Relaxed structures from a DFT study of Ag on Sn's site in SnO2 (P42/mnm)

They can include metastable forms, forms that only their symmetry keeps from distorting, and reference structures, such as a clean host or a free molecule. Many lattices were held, and may come from another functional. Learned potentials proposed many of the starting structures, and made any amorphous part.

The perfect crystal (SnO2), relaxed in r2SCAN with the lattice held:
{"group": "P4_2/m", "cell": {"a": 10.643, "c": 3.201}, "sites": [["O", "4j", 0.0611, 0.3165, 0], ["O", "4j", 0.0834, 0.8611, 0.5], ["O", "4j", 0.1166, 0.5388, 0.5], ["O", "4j", 0.2612, 0.7165, 0], ["O", "4j", 0.3389, 0.4834, 0], ["Sn", "2c", 0, 0.5, 0], ["Sn", "4j", 0.1, 0.2, 0.5], ["Sn", "4j", 0.3, 0.5999, 0.5]]}
